Relaxed structures: LiCuAl2Se4

In LiCuAl2Se4, every Se atom was replaced by S or Te. Each began in the structure of LiCuAl2Se4, and the atoms and the lattice relaxed within its symmetry.

LiCuAl2Se4 (I-4), relaxed in LDA (our DFT code):
{"group": "I-4", "cell": {"a": 5.584, "c": 10.881}, "sites": [["Al", "2b", 0, 0, 0.5], ["Al", "2c", 0, 0.5, 0.25], ["Cu", "2d", 0, 0.5, 0.75], ["Li", "2a", 0, 0, 0], ["Se", "8g", 0.2444, 0.7542, 0.6274]]}

LiCuAl2Se4 (I-4), relaxed in MS0 (VASP):
{"group": "I-4", "cell": {"a": 5.682, "c": 10.999}, "sites": [["Al", "2b", 0, 0, 0.5], ["Al", "2c", 0, 0.5, 0.25], ["Cu", "2d", 0, 0.5, 0.75], ["Li", "2a", 0, 0, 0], ["Se", "8g", 0.2405, 0.2448, 0.3727]]}

LiCuAl2Se4 (I-4), relaxed in optB88-vdW (CP2K):
{"group": "I-4", "cell": {"a": 5.744, "c": 11.071}, "sites": [["Al", "2b", 0, 0, 0.5], ["Al", "2c", 0, 0.5, 0.25], ["Cu", "2d", 0, 0.5, 0.75], ["Li", "2a", 0, 0, 0], ["Se", "8g", 0.2398, 0.247, 0.3738]]}

LiCuAl2S4 (I-4), relaxed in PBEsol (VASP):
{"group": "I-4", "cell": {"a": 5.362, "c": 10.389}, "sites": [["Al", "2b", 0, 0, 0.5], ["Al", "2c", 0, 0.5, 0.25], ["Cu", "2d", 0, 0.5, 0.75], ["Li", "2a", 0, 0, 0], ["S", "8g", 0.2386, 0.2436, 0.3721]]}

LiCuAl2S4 (I-4), relaxed in LDA (our DFT code):
{"group": "I-4", "cell": {"a": 5.294, "c": 10.324}, "sites": [["Al", "2b", 0, 0, 0.5], ["Al", "2c", 0, 0.5, 0.25], ["Cu", "2d", 0, 0.5, 0.75], ["Li", "2a", 0, 0, 0], ["S", "8g", 0.2417, 0.2439, 0.3723]]}

LiCuAl2S4 (I-4), relaxed in MS0 (VASP):
{"group": "I-4", "cell": {"a": 5.389, "c": 10.404}, "sites": [["Al", "2b", 0, 0, 0.5], ["Al", "2c", 0, 0.5, 0.25], ["Cu", "2d", 0, 0.5, 0.75], ["Li", "2a", 0, 0, 0], ["S", "8g", 0.2347, 0.2455, 0.373]]}

LiCuAl2S4 (I-4), relaxed in optB88-vdW (CP2K):
{"group": "I-4", "cell": {"a": 5.43, "c": 10.439}, "sites": [["Al", "2b", 0, 0, 0.5], ["Al", "2c", 0, 0.5, 0.25], ["Cu", "2d", 0, 0.5, 0.75], ["Li", "2a", 0, 0, 0], ["S", "8g", 0.234, 0.2464, 0.3734]]}

LiCuAl2Te4 (I-4), relaxed in PBEsol (VASP):
{"group": "I-4", "cell": {"a": 6.112, "c": 11.991}, "sites": [["Al", "2b", 0, 0, 0.5], ["Al", "2c", 0, 0.5, 0.25], ["Cu", "2d", 0, 0.5, 0.75], ["Li", "2a", 0, 0, 0], ["Te", "8g", 0.2416, 0.7489, 0.6286]]}

LiCuAl2Te4 (I-4), relaxed in LDA (our DFT code):
{"group": "I-4", "cell": {"a": 6.032, "c": 11.884}, "sites": [["Al", "2b", 0, 0, 0.5], ["Al", "2c", 0, 0.5, 0.25], ["Cu", "2d", 0, 0.5, 0.75], ["Li", "2a", 0, 0, 0], ["Te", "8g", 0.2421, 0.7466, 0.6284]]}

LiCuAl2Te4 (I-4), relaxed in MS0 (VASP):
{"group": "I-4", "cell": {"a": 6.131, "c": 12.038}, "sites": [["Al", "2b", 0, 0, 0.5], ["Al", "2c", 0, 0.5, 0.25], ["Cu", "2d", 0, 0.5, 0.75], ["Li", "2a", 0, 0, 0], ["Te", "8g", 0.2404, 0.7495, 0.6291]]}

LiCuAl2Te4 (I-4), relaxed in optB88-vdW (CP2K):
{"group": "I-4", "cell": {"a": 6.201, "c": 12.115}, "sites": [["Al", "2b", 0, 0, 0.5], ["Al", "2c", 0, 0.5, 0.25], ["Cu", "2d", 0, 0.5, 0.75], ["Li", "2a", 0, 0, 0], ["Te", "8g", 0.2451, 0.752, 0.627]]}

LiCuAl2S4 (I-4), held on the lattice of LiCuAl2Se4, relaxed in r2SCAN (our DFT code):
{"group": "I-4", "cell": {"a": 5.695, "c": 10.977}, "sites": [["Al", "2b", 0, 0, 0.5], ["Al", "2c", 0, 0.5, 0.25], ["Cu", "2d", 0, 0.5, 0.75], ["Li", "2a", 0, 0, 0], ["S", "8g", 0.2185, 0.2395, 0.3699]]}

LiCuAl2S4 (I-4), held on the lattice of LiCuAl2Se4, relaxed in PBEsol (VASP):
{"group": "I-4", "cell": {"a": 5.662, "c": 10.967}, "sites": [["Al", "2b", 0, 0, 0.5], ["Al", "2c", 0, 0.5, 0.25], ["Cu", "2d", 0, 0.5, 0.75], ["Li", "2a", 0, 0, 0], ["S", "8g", 0.2234, 0.2372, 0.3688]]}

LiCuAl2S4 (I-4), held on the lattice of LiCuAl2Se4, relaxed in LDA (our DFT code):
{"group": "I-4", "cell": {"a": 5.584, "c": 10.881}, "sites": [["Al", "2b", 0, 0, 0.5], ["Al", "2c", 0, 0.5, 0.25], ["Cu", "2d", 0, 0.5, 0.75], ["Li", "2a", 0, 0, 0], ["S", "8g", 0.2274, 0.2367, 0.3687]]}

LiCuAl2S4 (I-4), held on the lattice of LiCuAl2Se4, relaxed in MS0 (VASP):
{"group": "I-4", "cell": {"a": 5.682, "c": 10.999}, "sites": [["Al", "2b", 0, 0, 0.5], ["Al", "2c", 0, 0.5, 0.25], ["Cu", "2d", 0, 0.5, 0.75], ["Li", "2a", 0, 0, 0], ["S", "8g", 0.2187, 0.2412, 0.3707]]}

LiCuAl2S4 (I-4), held on the lattice of LiCuAl2Se4, relaxed in optB88-vdW (CP2K):
{"group": "I-4", "cell": {"a": 5.744, "c": 11.071}, "sites": [["Al", "2b", 0, 0, 0.5], ["Al", "2c", 0, 0.5, 0.25], ["Cu", "2d", 0, 0.5, 0.75], ["Li", "2a", 0, 0, 0], ["S", "8g", 0.2184, 0.2413, 0.3708]]}
